Relaxed crystal structures

Lu2BeB2C2 (Cmmm), relaxed in r2SCAN:
{"group": "Cmmm", "cell": {"a": 3.298, "b": 14.501, "c": 3.486}, "sites": [["Lu", "4i", 0, 0.1409, 0], ["Be", "2c", 0.5, 0, 0.5], ["B", "4j", 0, 0.2826, 0.5], ["C", "4j", 0, 0.388, 0.5]]}

Nb5BC4 (Cmcm), relaxed in r2SCAN:
{"group": "Cmcm", "cell": {"a": 3.189, "b": 45.055, "c": 3.161}, "sites": [["Nb", "4c", 0, 0.0291, 0.25], ["Nb", "4c", 0, 0.4221, 0.25], ["Nb", "4c", 0, 0.1252, 0.25], ["Nb", "4c", 0, 0.324, 0.25], ["Nb", "4c", 0, 0.2258, 0.25], ["B", "4c", 0, 0.4898, 0.25], ["C", "4c", 0, 0.0765, 0.25], ["C", "4c", 0, 0.3741, 0.25], ["C", "4c", 0, 0.1756, 0.25], ["C", "4c", 0, 0.2752, 0.25]]}

HfNb4BC4 (R-3m), relaxed in r2SCAN:
{"group": "R-3m", "cell": {"a": 3.208, "c": 39.302}, "sites": [["Hf", "3a", 0, 0, 0], ["Nb", "6c", 0, 0, 0.2011], ["Nb", "6c", 0, 0, 0.4007], ["B", "3b", 0, 0, 0.5], ["C", "6c", 0, 0, 0.1], ["C", "6c", 0, 0, 0.2989]]}

Nb9B2C8 (R-3m), relaxed in r2SCAN:
{"group": "R-3m", "cell": {"a": 3.154, "c": 72.299}, "sites": [["Nb", "3a", 0, 0, 0], ["Nb", "6c", 0, 0, 0.3692], ["Nb", "6c", 0, 0, 0.2615], ["Nb", "6c", 0, 0, 0.1074], ["Nb", "6c", 0, 0, 0.4772], ["B", "6c", 0, 0, 0.1666], ["C", "6c", 0, 0, 0.3153], ["C", "6c", 0, 0, 0.0538], ["C", "6c", 0, 0, 0.4233], ["C", "6c", 0, 0, 0.2078]]}

Hf2Nb7B2C9 (Cmmm), relaxed in r2SCAN:
{"group": "Cmmm", "cell": {"a": 3.174, "b": 43.203, "c": 3.198}, "sites": [["Nb", "2a", 0, 0, 0], ["Nb", "4j", 0, 0.4476, 0.5], ["Nb", "4i", 0, 0.103, 0], ["Nb", "4j", 0, 0.3445, 0.5], ["Hf", "4i", 0, 0.2115, 0], ["C", "2c", 0.5, 0, 0.5], ["C", "4i", 0, 0.0515, 0], ["C", "4j", 0, 0.3961, 0.5], ["C", "4i", 0, 0.1558, 0], ["C", "4j", 0, 0.2953, 0.5], ["B", "4j", 0, 0.2593, 0.5]]}

Hf2Nb7B2C9 (Cmmm), no spin, relaxed in r2SCAN:
{"group": "Cmmm", "cell": {"a": 3.181, "b": 43.39, "c": 3.192}, "sites": [["Nb", "2a", 0, 0, 0], ["Nb", "4j", 0, 0.448, 0.5], ["Nb", "4i", 0, 0.1026, 0], ["Hf", "4j", 0, 0.3441, 0.5], ["Nb", "4i", 0, 0.2125, 0], ["C", "2c", 0.5, 0, 0.5], ["C", "4i", 0, 0.0515, 0], ["C", "4j", 0, 0.3968, 0.5], ["C", "4i", 0, 0.1571, 0], ["C", "4j", 0, 0.2939, 0.5], ["B", "4j", 0, 0.2587, 0.5]]}

Nb9B2C7 (Cmmm), relaxed in r2SCAN:
{"group": "Cmmm", "cell": {"a": 3.155, "b": 40.638, "c": 3.188}, "sites": [["Nb", "2a", 0, 0, 0], ["Nb", "4j", 0, 0.4459, 0.5], ["Nb", "4i", 0, 0.1113, 0], ["Nb", "4j", 0, 0.3356, 0.5], ["Nb", "4i", 0, 0.2178, 0], ["C", "2c", 0.5, 0, 0.5], ["C", "4i", 0, 0.0555, 0], ["C", "4j", 0, 0.3894, 0.5], ["C", "4i", 0, 0.1649, 0], ["B", "4j", 0, 0.2615, 0.5]]}
